Relaxed point defects in Zr5C3N2 (R-3m)

Each is one defect in a periodic cell, named by the atoms that it adds and removes. Nearby atoms may have rearranged, and its site needn't be the most stable one. Unless it was free, the lattice is the bulk crystal's, which may come from another functional.

One interstitial F atom (C21FN14Zr35), relaxed in PBEsol with the lattice free:
71
Lattice="-8.2063 -2.8427 0 14.7714 -2.8428 0 24.6189 -4.7379 13.434" pbc="T T T"
C 1.637 -4.736 1.356
C 4.925 -4.749 1.364
C 8.216 -4.734 1.356
C 11.501 -4.736 1.364
C -0.004 -1.89 1.364
C 3.286 -1.897 1.366
C 6.57 -1.905 1.356
Zr 13.133 -3.792 2.557
Zr -0.024 -3.799 2.659
Zr 3.267 -3.797 2.664
Zr 6.588 -3.812 2.659
Zr 9.859 -3.764 2.659
Zr 16.421 -3.773 2.664
Zr 4.941 -0.963 2.664
N 13.125 -5.937 3.956
N 6.789 -5.569 3.956
N 8.21 -2.844 4.026
N 11.28 -2.712 3.956
N 9.875 -5.679 4.058
N 16.397 -5.67 4.058
N 4.922 -2.869 4.058
F 13.133 -3.792 4.665
Zr 11.425 -4.786 5.429
Zr 14.848 -4.774 5.429
Zr 4.921 -4.658 5.429
Zr 8.204 -4.738 5.385
Zr 18.057 -4.739 5.402
Zr 21.343 -4.735 5.385
Zr 24.624 -4.745 5.385
C 11.481 -6.623 6.725
C 14.78 -6.629 6.722
C 18.073 -6.631 6.725
C 21.333 -6.633 6.722
C 9.853 -3.799 6.722
C 16.411 -3.807 6.725
C 13.133 -3.792 6.934
Zr 22.981 -5.687 8.045
Zr 9.846 -5.694 8.058
Zr 13.127 -5.68 8.058
Zr 16.425 -5.688 8.058
Zr 19.695 -5.679 8.058
Zr 26.273 -5.685 8.058
Zr 14.772 -2.853 8.058
N 19.7 -7.572 9.415
N 22.977 -7.577 9.4
N 26.254 -7.585 9.415
N 14.782 -4.746 9.415
N 18.057 -4.739 9.4
N 21.346 -4.739 9.4
N 24.619 -4.745 9.4
Zr 26.258 -9.474 10.756
Zr 14.77 -6.635 10.757
Zr 18.063 -6.631 10.756
Zr 21.342 -6.638 10.757
Zr 24.624 -6.631 10.757
Zr 27.905 -6.634 10.766
Zr 31.187 -6.641 10.756
C 24.625 -8.527 12.041
C 27.904 -8.531 12.045
C 31.184 -8.529 12.041
C 19.699 -5.69 12.041
C 22.981 -5.687 12.037
C 26.263 -5.685 12.045
C 29.547 -5.687 12.045
Zr 16.424 -7.581 13.406
Zr 19.699 -7.581 13.421
Zr 22.978 -7.589 13.406
Zr 26.262 -7.582 13.421
Zr 29.547 -7.584 13.421
Zr 32.829 -7.582 13.423
Zr 36.106 -7.576 13.406
